Relaxed structures from a DFT study of interstitial H near the interface of nitrided SiO2 on 4H-SiC(11-20)

They can include metastable forms and reference structures, such as a clean host or a free molecule. Learned potentials proposed many of the starting structures, and made any amorphous part.

A periodic cell (C68H5N12O60Si107, net moment 1 μB), relaxed in r2SCAN:
252
Lattice="10.6618 0 0 0 10.0772 0 0.2082 1.0451 27.3764" pbc="T T T"
Si 2.63 0.182 0.595
C 2.678 2.126 0.599
Si 8.036 0.414 0.74
Si 0.901 2.883 0.655
Si 9.94 5.4 0.695
Si 6.214 7.826 0.717
C 6.323 9.696 0.703
Si 6.338 2.867 0.774
Si 4.617 5.294 0.782
Si 0.933 7.85 0.783
N 6.24 4.617 0.895
N 0.853 4.653 0.885
N 4.642 7.047 0.915
N 10.005 7.149 0.906
N 1.002 9.612 0.859
N 7.913 2.161 0.951
C 8.939 4.678 2.144
C 3.624 9.667 2.122
Si 0.081 0.249 2.187
Si 5.382 0.27 2.187
C 0.04 2.136 2.176
C 5.357 2.156 2.196
Si 3.587 2.75 2.174
Si 8.933 2.787 2.221
C 3.588 4.648 2.206
Si 1.819 5.282 2.215
Si 7.175 5.296 2.21
C 1.879 7.162 2.227
C 7.213 7.181 2.162
Si 3.653 7.762 2.208
Si 8.985 7.81 2.193
C 8.971 9.707 2.168
Si 2.729 0.23 3.71
Si 8.072 0.257 3.741
C 2.711 2.13 3.723
Si 0.933 2.76 3.737
Si 6.271 2.774 3.75
Si 9.831 5.294 3.738
Si 6.301 7.809 3.736
C 0.948 9.695 3.749
C 6.288 9.702 3.727
C 8.06 2.159 3.772
C 0.944 4.653 3.762
C 6.285 4.668 3.76
Si 4.495 5.281 3.76
C 4.52 7.182 3.769
C 9.839 7.194 3.759
Si 0.965 7.804 3.763
Si 0.066 0.248 5.289
Si 5.397 0.247 5.271
C 0.056 2.142 5.287
C 5.384 2.142 5.28
Si 3.604 2.759 5.273
Si 8.942 2.77 5.302
C 3.608 4.649 5.291
C 8.943 4.66 5.281
Si 1.832 5.281 5.295
Si 7.166 5.29 5.293
C 1.847 7.178 5.296
C 7.178 7.186 5.279
Si 3.624 7.804 5.294
Si 8.954 7.809 5.292
C 3.618 9.693 5.266
C 8.949 9.697 5.283
C 2.72 2.14 6.822
C 8.051 2.144 6.837
Si 0.944 2.764 6.825
Si 6.273 2.768 6.82
C 0.945 4.653 6.831
C 6.277 4.657 6.828
Si 4.5 5.284 6.827
Si 9.833 5.288 6.824
C 4.507 7.18 6.832
C 9.839 7.182 6.827
Si 0.954 7.804 6.827
Si 6.283 7.807 6.816
C 0.951 9.692 6.832
C 6.28 9.695 6.813
Si 2.726 10.324 6.816
Si 8.058 10.327 6.823
C 7.173 7.181 8.35
Si 5.39 10.326 8.349
C 5.383 2.143 8.354
C 10.716 2.139 8.365
Si 3.607 2.765 8.365
Si 8.939 2.764 8.374
C 3.609 4.654 8.364
C 8.941 4.653 8.363
Si 1.833 5.284 8.365
Si 7.166 5.288 8.362
C 1.842 7.179 8.359
Si 3.618 7.805 8.367
Si 8.949 7.804 8.36
C 3.613 9.694 8.361
C 8.947 9.693 8.362
Si 10.723 10.323 8.375
C 2.714 2.14 9.913
C 8.044 2.14 9.914
Si 0.934 2.758 9.907
Si 6.268 2.768 9.891
C 0.94 4.648 9.901
C 6.275 4.657 9.899
Si 4.5 5.286 9.898
Si 9.826 5.28 9.903
C 4.512 7.183 9.905
C 9.842 7.175 9.893
Si 0.958 7.799 9.895
Si 6.289 7.806 9.886
C 0.949 9.689 9.925
C 6.28 9.694 9.881
Si 2.725 10.321 9.909
Si 8.058 10.323 9.901
C 10.705 2.133 11.444
C 5.383 2.152 11.423
C 8.925 4.644 11.448
C 3.62 4.66 11.436
Si 1.834 5.271 11.432
Si 7.152 5.29 11.438
C 1.851 7.178 11.418
C 7.179 7.186 11.417
Si 3.632 7.803 11.448
Si 8.967 7.803 11.427
C 8.942 9.695 11.443
Si 5.4 10.327 11.412
Si 3.594 2.769 11.456
Si 8.921 2.75 11.465
C 3.613 9.7 11.456
Si 10.719 10.312 11.476
C 2.666 2.147 13.038
C 8.019 2.129 13.043
Si 0.891 2.724 13.013
Si 6.251 2.774 12.98
C 0.931 4.628 12.979
C 6.265 4.664 13.018
Si 4.481 5.293 12.997
Si 9.843 5.286 12.958
C 4.554 7.175 13.012
C 9.889 7.173 12.96
Si 0.996 7.791 12.974
Si 6.319 7.801 12.975
C 6.293 9.696 12.951
Si 2.706 10.339 13.005
Si 8.07 10.301 13.011
C 0.951 9.679 13.078
N 2.014 7.108 14.241
N 10.575 2.005 14.328
N 5.224 2.145 14.258
N 3.491 4.628 14.313
N 7.322 7.141 14.277
N 9.008 9.581 14.349
Si 1.88 5.373 14.413
Si 8.935 7.819 14.438
Si 5.346 10.458 14.37
Si 8.99 2.767 14.539
Si 3.642 2.875 14.467
C 8.995 4.67 14.544
Si 7.238 5.382 14.467
Si 3.59 7.822 14.475
C 3.65 9.688 14.482
Si 10.598 10.329 14.562
H 3.14 10.043 15.388
O 6.346 10.113 15.581
O 0.914 5.157 15.731
H 8.41 2.274 15.808
O 6.457 4.933 15.812
O 9.639 7.111 15.751
Si 9.973 5.499 15.912
O 4.191 7.31 15.895
O 3.137 2.516 15.992
O 0.44 9.881 16.075
O 4.142 4.675 17.126
Si 5.726 5.043 17.23
Si 6.383 10.007 17.162
Si 3.32 3.314 17.41
O 9.517 5.041 17.398
Si 4.624 7.587 17.423
O 5.123 9.111 17.62
O 7.763 9.328 17.588
Si 0.513 9.968 17.708
O 6.397 1.402 17.778
O 5.821 6.556 17.78
O 0.345 1.445 18.091
O 1.881 3.568 18.071
O 6.392 3.989 18.252
O 1.94 9.452 18.273
O 3.39 7.329 18.433
O 4.201 2.496 18.508
O 10.068 9.136 18.57
Si 5.81 2.555 18.714
Si 0.915 2.648 18.988
Si 9.85 5.016 18.977
Si 8.514 9.273 19.01
O 0.403 6.051 19.289
Si 2.725 8.499 19.327
O 10.306 3.536 19.441
O 7.863 8.017 19.794
O 8.594 5.485 19.898
O 8.256 10.582 19.943
O 3.941 9.272 20.052
O 1.782 2.1 20.234
O 6.282 2.313 20.224
O 1.765 7.901 20.489
Si 0.631 6.785 20.719
Si 8.409 6.856 20.763
Si 7.185 1.187 20.957
O 9.875 7.402 21.221
O 6.136 10.117 21.444
Si 4.551 9.752 21.462
Si 2.337 1.798 21.704
O 3.738 1.019 21.804
O 0.993 5.692 21.864
O 7.448 6.609 22.032
O 8.012 1.947 22.128
O 1.176 0.936 22.447
O 2.642 3.152 22.544
O 4.288 8.577 22.54
O 9.604 4.123 22.597
Si 8.275 3.271 23.029
O 6.943 4.207 22.964
Si 10.787 5.134 23.118
Si 6.817 5.796 23.295
O 5.287 6.31 23.564
Si 4.927 7.888 23.849
O 10.159 6.339 23.966
Si 1.028 10.826 24.048
Si 2.311 3.377 24.109
O 6.383 8.533 24.062
O 1.13 4.459 24.165
O 10.136 10.762 24.421
O 1.877 9.554 24.527
O 8.543 2.8 24.568
O 7.675 5.966 24.675
O 1.712 2.028 24.769
O 3.581 3.813 25.013
O 8.881 8.25 25.023
O 7.565 10.523 25.005
Si 9.089 6.651 25.115
O 3.996 8.227 25.139
Si 8.89 1.346 25.191
Si 7.432 8.935 25.196
Si 2.834 9.172 25.775
H 6.254 3.753 25.92
Si 3.247 4.367 26.526
O 9.527 6.135 26.587
O 6.923 8.402 26.626
O 3.375 10.493 26.609
O 5.883 3.403 26.738
O 9.169 1.331 26.774
H 0.316 3.579 26.838
O 4.185 5.677 26.808
O 1.884 8.363 26.807
H 5.993 11.091 27.189

A periodic cell (C68H5N12O60Si107, net moment 1 μB), relaxed in r2SCAN:
252
Lattice="10.6618 0 0 0 10.0772 0 0.2082 1.0451 27.3764" pbc="T T T"
Si 2.634 0.17 0.614
C 2.728 2.127 0.565
Si 8.013 0.394 0.743
Si 0.952 2.876 0.657
Si 9.965 5.386 0.732
Si 6.194 7.815 0.725
C 6.301 9.686 0.692
Si 6.265 2.839 0.8
N 0.88 4.645 0.848
Si 4.584 5.285 0.785
Si 0.932 7.838 0.778
N 1 9.6 0.843
N 7.857 2.149 0.904
N 6.227 4.606 0.86
N 4.619 7.036 0.889
N 10.001 7.133 0.887
C 0.042 2.123 2.137
C 8.931 4.663 2.126
C 7.203 7.167 2.145
C 3.617 9.658 2.122
Si 0.077 0.237 2.18
Si 5.372 0.255 2.204
C 5.345 2.141 2.246
Si 3.579 2.742 2.216
Si 8.917 2.771 2.192
C 3.587 4.636 2.215
Si 1.825 5.27 2.215
Si 7.165 5.284 2.2
C 1.873 7.148 2.21
Si 3.642 7.756 2.215
Si 8.975 7.799 2.186
C 8.962 9.695 2.153
Si 2.717 0.21 3.715
Si 8.072 0.246 3.743
C 2.694 2.114 3.734
Si 0.917 2.752 3.733
C 0.937 4.643 3.748
C 6.285 4.657 3.748
Si 9.825 5.278 3.739
C 9.83 7.18 3.742
Si 6.294 7.798 3.734
C 0.937 9.686 3.738
C 6.286 9.689 3.726
C 8.063 2.147 3.751
Si 6.275 2.763 3.773
Si 4.494 5.277 3.765
C 4.516 7.172 3.758
Si 0.962 7.797 3.758
Si 0.059 0.238 5.284
Si 5.394 0.24 5.278
C 0.051 2.131 5.282
C 5.382 2.133 5.289
Si 3.603 2.75 5.285
Si 8.94 2.761 5.294
C 3.608 4.639 5.287
C 8.938 4.648 5.275
Si 1.831 5.276 5.285
Si 7.166 5.282 5.289
C 1.841 7.169 5.283
C 7.174 7.176 5.267
Si 3.616 7.799 5.283
Si 8.949 7.801 5.286
C 3.616 9.686 5.262
C 8.946 9.687 5.274
C 2.717 2.133 6.824
C 8.049 2.136 6.832
Si 0.943 2.757 6.823
Si 6.271 2.762 6.827
C 0.946 4.645 6.822
C 6.277 4.65 6.823
Si 4.5 5.276 6.826
Si 9.834 5.282 6.818
C 4.504 7.174 6.819
C 9.838 7.173 6.815
Si 0.95 7.798 6.818
Si 6.281 7.802 6.812
C 0.95 9.686 6.827
C 6.279 9.687 6.811
Si 2.725 10.319 6.818
Si 8.055 10.316 6.818
C 1.841 7.173 8.348
C 7.173 7.175 8.342
Si 8.948 7.8 8.347
Si 5.389 10.318 8.346
C 5.382 2.136 8.358
C 10.716 2.134 8.362
Si 3.606 2.761 8.364
Si 8.941 2.759 8.371
C 3.609 4.648 8.362
C 8.944 4.647 8.357
Si 1.834 5.279 8.358
Si 7.17 5.284 8.354
Si 3.618 7.801 8.359
C 3.613 9.689 8.356
C 8.948 9.687 8.356
Si 0.063 10.318 8.371
C 2.715 2.135 9.915
C 8.045 2.136 9.911
Si 0.935 2.755 9.902
Si 6.27 2.764 9.89
C 0.943 4.644 9.897
C 6.278 4.652 9.895
Si 4.503 5.283 9.893
Si 9.829 5.275 9.895
C 4.513 7.178 9.899
C 9.842 7.171 9.883
Si 0.959 7.797 9.886
Si 6.288 7.803 9.877
C 0.952 9.685 9.922
C 6.283 9.69 9.88
Si 2.726 10.315 9.903
Si 8.06 10.32 9.896
C 5.385 2.149 11.424
C 10.707 2.129 11.443
C 8.928 4.641 11.445
C 3.624 4.657 11.434
Si 1.838 5.269 11.423
Si 7.155 5.287 11.431
C 1.853 7.176 11.412
C 7.182 7.184 11.41
Si 3.633 7.801 11.438
Si 8.97 7.801 11.416
C 8.945 9.692 11.439
Si 5.404 10.324 11.408
Si 8.923 2.748 11.458
Si 3.597 2.766 11.452
C 3.616 9.697 11.454
Si 10.722 10.308 11.469
C 2.669 2.144 13.038
C 8.023 2.127 13.042
Si 0.894 2.722 13.006
Si 6.254 2.773 12.976
C 0.934 4.626 12.977
C 6.269 4.662 13.015
Si 4.485 5.29 12.991
Si 9.848 5.285 12.952
C 4.557 7.173 13.011
C 9.892 7.171 12.954
Si 0.998 7.79 12.965
Si 6.323 7.799 12.966
C 6.298 9.694 12.953
Si 2.711 10.337 12.999
Si 8.074 10.299 13.002
C 0.957 9.678 13.08
N 2.015 7.107 14.239
N 10.579 2.007 14.329
N 5.228 2.145 14.261
N 3.495 4.628 14.316
N 7.325 7.141 14.274
N 9.012 9.582 14.35
Si 1.883 5.372 14.406
Si 8.939 7.819 14.426
Si 5.35 10.458 14.363
Si 8.994 2.765 14.533
Si 3.645 2.875 14.458
C 9 4.669 14.547
Si 7.245 5.382 14.455
Si 3.592 7.821 14.468
C 3.655 9.686 14.482
Si 10.6 10.332 14.554
H 3.143 10.042 15.385
O 6.346 10.126 15.589
O 0.92 5.159 15.735
O 9.643 7.116 15.748
H 8.418 2.274 15.807
O 6.467 4.934 15.809
Si 9.979 5.506 15.906
O 4.177 7.315 15.907
O 3.142 2.522 15.993
O 0.432 9.906 16.088
O 4.152 4.685 17.136
Si 5.737 5.051 17.22
Si 6.384 10.01 17.162
Si 3.33 3.322 17.4
O 9.534 5.077 17.417
Si 4.634 7.591 17.422
O 5.125 9.117 17.632
O 7.754 9.311 17.601
Si 0.518 9.975 17.71
O 6.419 1.394 17.809
O 5.836 6.563 17.777
O 1.897 3.578 18.082
O 0.375 1.441 18.151
O 6.403 3.999 18.252
O 1.939 9.434 18.269
O 4.212 2.501 18.503
O 3.428 7.336 18.474
O 10.07 9.145 18.581
Si 5.818 2.566 18.708
Si 0.941 2.667 19.012
Si 9.875 5.033 18.986
Si 8.517 9.285 19.01
O 0.431 6.062 19.322
Si 2.743 8.517 19.33
O 10.324 3.554 19.456
O 7.884 8.038 19.838
O 8.633 5.504 19.947
O 8.253 10.594 19.942
O 3.925 9.347 20.056
O 6.284 2.341 20.232
O 1.813 2.174 20.284
O 1.808 7.912 20.516
Si 0.674 6.801 20.74
Si 8.468 6.888 20.782
Si 7.182 1.202 20.946
O 9.924 7.431 21.252
Si 4.541 9.796 21.468
O 6.129 10.146 21.458
Si 2.337 1.847 21.757
O 3.732 1.049 21.872
O 1.028 5.717 21.905
O 8.023 1.944 22.125
O 7.532 6.651 22.104
O 1.159 0.985 22.473
O 4.303 8.578 22.515
O 2.623 3.182 22.64
O 9.716 4.033 22.596
Si 8.353 3.237 23.026
O 7.043 4.232 22.973
Si 10.836 5.103 23.131
Si 6.782 5.791 23.225
O 5.285 6.301 23.553
Si 4.912 7.905 23.838
O 10.016 6.259 23.91
O 6.391 8.495 24.061
Si 1.013 10.85 24.07
Si 2.302 3.402 24.214
O 1.188 4.569 24.255
O 10.12 10.714 24.426
O 1.905 9.594 24.512
O 8.588 2.795 24.569
O 1.615 2.074 24.824
O 7.602 5.973 24.796
O 8.866 8.254 24.993
O 7.553 10.532 24.983
O 3.594 3.753 25.095
O 3.988 8.225 25.123
Si 8.895 1.334 25.202
Si 9.169 6.701 25.166
Si 7.412 8.956 25.202
H 7.074 5.721 25.582
Si 2.831 9.182 25.779
Si 4.04 3.99 26.639
O 9.54 6.12 26.591
O 6.925 8.383 26.617
O 3.384 10.493 26.604
O 9.16 1.306 26.776
O 5.613 3.493 26.808
H 0.422 3.616 26.79
O 4.131 5.627 26.824
O 1.861 8.363 26.775
H 5.966 11.086 27.183

A periodic cell (C68H5N12O60Si107, charge -1), relaxed in r2SCAN:
252
Lattice="10.6618 0 0 0 10.0772 0 0.2082 1.0451 27.3764" pbc="T T T"
H 9.774 3.524 0.323
Si 2.616 0.168 0.607
C 2.719 2.116 0.594
Si 0.858 2.897 0.598
Si 9.938 5.144 0.629
Si 8.007 0.38 0.738
Si 6.205 7.799 0.705
C 6.295 9.67 0.707
Si 6.253 2.832 0.793
N 0.971 4.652 0.846
Si 4.594 5.268 0.793
Si 0.898 7.787 0.783
N 7.819 2.114 0.93
N 6.218 4.587 0.912
N 4.63 7.023 0.903
N 10.01 7.055 0.92
N 0.997 9.571 0.858
C 0.043 2.101 2.139
Si 8.929 2.788 2.134
C 3.616 9.643 2.132
Si 0.071 0.219 2.165
Si 5.37 0.251 2.203
Si 3.574 2.728 2.204
C 3.6 4.628 2.243
C 8.915 4.67 2.196
Si 1.841 5.266 2.205
Si 7.169 5.27 2.216
C 1.884 7.143 2.233
C 7.202 7.155 2.152
Si 3.646 7.741 2.207
Si 8.998 7.747 2.157
C 8.962 9.669 2.155
C 5.341 2.132 2.261
Si 2.716 0.206 3.709
Si 8.073 0.236 3.724
C 2.693 2.105 3.739
C 8.07 2.135 3.744
Si 0.917 2.738 3.71
Si 9.819 5.279 3.734
Si 6.302 7.785 3.726
C 0.938 9.671 3.746
C 6.287 9.677 3.732
Si 6.281 2.751 3.763
C 0.936 4.632 3.751
C 6.283 4.646 3.777
Si 4.501 5.259 3.77
C 4.522 7.162 3.771
C 9.835 7.175 3.765
Si 0.959 7.78 3.754
Si 0.06 0.229 5.277
Si 5.395 0.228 5.268
C 0.051 2.122 5.278
C 5.382 2.122 5.295
Si 3.6 2.739 5.273
Si 8.938 2.749 5.277
C 3.603 4.629 5.301
C 8.943 4.639 5.293
Si 1.825 5.259 5.281
Si 7.17 5.27 5.292
C 1.844 7.158 5.296
C 7.178 7.166 5.28
Si 3.621 7.784 5.287
Si 8.953 7.79 5.283
C 3.614 9.674 5.269
C 8.945 9.678 5.281
C 2.716 2.123 6.827
C 8.048 2.127 6.832
Si 0.939 2.747 6.811
Si 6.271 2.751 6.821
C 0.942 4.635 6.831
C 6.275 4.64 6.835
Si 4.497 5.266 6.826
Si 9.83 5.269 6.819
C 4.506 7.163 6.834
C 9.837 7.164 6.83
Si 0.951 7.786 6.819
Si 6.282 7.789 6.809
C 0.947 9.675 6.831
C 6.278 9.677 6.816
Si 2.722 10.306 6.811
Si 8.055 10.311 6.812
Si 5.388 10.311 8.345
C 5.38 2.128 8.36
C 10.713 2.124 8.362
Si 3.604 2.75 8.362
Si 8.936 2.749 8.363
C 3.607 4.639 8.369
C 8.939 4.638 8.367
Si 1.83 5.268 8.357
Si 7.165 5.273 8.359
C 1.84 7.164 8.36
C 7.172 7.166 8.352
Si 3.616 7.79 8.362
Si 8.948 7.789 8.353
C 3.61 9.68 8.363
C 8.944 9.678 8.362
Si 10.72 10.308 8.366
C 2.711 2.128 9.916
C 8.042 2.128 9.913
Si 0.931 2.746 9.899
Si 6.265 2.755 9.889
C 0.939 4.635 9.9
C 6.273 4.644 9.902
Si 4.498 5.273 9.895
Si 9.824 5.267 9.898
C 4.511 7.171 9.908
C 9.84 7.163 9.894
Si 0.957 7.787 9.889
Si 6.288 7.793 9.882
C 0.947 9.677 9.925
C 6.279 9.681 9.882
Si 2.723 10.309 9.905
Si 8.056 10.311 9.895
C 5.381 2.142 11.426
C 10.703 2.123 11.443
C 8.924 4.634 11.448
C 3.619 4.651 11.438
Si 1.833 5.261 11.426
Si 7.151 5.28 11.434
C 1.85 7.169 11.418
C 7.178 7.176 11.418
Si 3.631 7.793 11.446
Si 8.966 7.793 11.422
C 8.94 9.685 11.443
Si 5.398 10.317 11.409
Si 8.919 2.74 11.459
Si 3.592 2.759 11.453
C 3.611 9.69 11.457
Si 10.718 10.302 11.471
C 2.664 2.14 13.041
C 8.017 2.12 13.042
Si 0.889 2.717 13.008
Si 6.248 2.766 12.978
C 0.93 4.621 12.977
C 6.264 4.656 13.017
Si 4.48 5.285 12.995
Si 9.843 5.278 12.954
C 4.553 7.167 13.018
C 9.889 7.165 12.959
Si 0.996 7.784 12.971
Si 6.319 7.793 12.972
C 6.292 9.687 12.951
Si 2.705 10.332 13.002
Si 8.069 10.293 13.006
C 0.95 9.672 13.079
N 2.014 7.103 14.243
N 10.573 2.002 14.325
N 5.221 2.14 14.259
N 3.491 4.623 14.314
N 7.322 7.135 14.277
N 9.008 9.575 14.348
Si 1.88 5.367 14.408
Si 8.936 7.813 14.434
Si 5.346 10.453 14.366
Si 8.989 2.761 14.535
Si 3.639 2.871 14.468
C 8.995 4.664 14.541
Si 7.239 5.375 14.461
Si 3.59 7.819 14.478
C 3.649 9.684 14.482
Si 10.596 10.327 14.56
H 3.14 10.039 15.388
O 6.349 10.117 15.578
O 0.915 5.151 15.728
O 9.642 7.107 15.748
H 8.412 2.27 15.806
O 6.459 4.927 15.807
Si 9.974 5.494 15.908
O 4.184 7.326 15.91
O 3.139 2.526 16
O 0.434 9.904 16.082
O 4.149 4.69 17.126
Si 5.734 5.052 17.226
Si 6.401 10.031 17.158
Si 3.326 3.331 17.413
O 9.521 5.041 17.395
Si 4.645 7.603 17.431
O 5.156 9.121 17.63
O 7.797 9.381 17.577
Si 0.532 9.988 17.713
O 6.397 1.429 17.765
O 5.844 6.567 17.764
O 0.398 1.46 18.122
O 1.894 3.596 18.083
O 1.958 9.441 18.245
O 6.397 4.006 18.254
O 4.207 2.513 18.511
O 3.434 7.348 18.468
O 10.085 9.169 18.581
Si 5.816 2.572 18.717
Si 0.94 2.678 19.02
Si 9.858 5.03 18.974
Si 8.528 9.308 19.01
O 0.415 6.063 19.278
Si 2.741 8.525 19.333
O 10.311 3.55 19.442
O 7.871 8.037 19.757
O 8.599 5.504 19.884
O 3.925 9.352 20.048
O 8.258 10.604 19.956
O 6.291 2.334 20.223
O 1.804 2.179 20.283
O 1.772 7.919 20.479
Si 0.641 6.798 20.712
Si 8.41 6.882 20.74
Si 7.193 1.218 20.976
O 9.881 7.424 21.188
Si 4.539 9.804 21.471
O 6.13 10.154 21.451
O 3.745 1.078 21.831
Si 2.339 1.857 21.764
O 1.012 5.706 21.85
O 7.42 6.66 21.982
O 8.027 1.989 22.13
O 1.174 0.971 22.466
O 4.248 8.603 22.509
O 2.627 3.191 22.636
O 9.657 4.136 22.631
O 6.976 4.259 22.911
Si 8.296 3.315 23.043
Si 10.819 5.184 23.137
Si 6.81 5.839 23.26
O 5.274 6.345 23.519
Si 4.882 7.912 23.827
O 10.157 6.436 23.876
O 6.305 8.612 24.046
Si 0.979 10.864 24.067
Si 2.287 3.422 24.209
O 1.176 4.582 24.224
O 10.078 10.794 24.389
O 1.831 9.596 24.548
O 8.541 2.846 24.577
O 7.678 6.059 24.606
O 1.619 2.077 24.8
O 8.826 8.367 24.869
Si 9.083 6.779 25.023
O 7.495 10.6 25.002
O 3.567 3.761 25.11
O 3.936 8.223 25.105
Si 8.85 1.382 25.193
Si 7.379 9.004 25.161
Si 2.798 9.175 25.781
O 9.533 6.345 26.476
O 6.926 8.425 26.595
O 3.368 10.489 26.606
H 0.654 3.44 26.654
Si 4.018 3.975 26.656
O 9.148 1.315 26.77
O 5.583 3.463 26.836
O 1.875 8.343 26.803
O 4.117 5.609 26.861
H 5.963 11.068 27.195
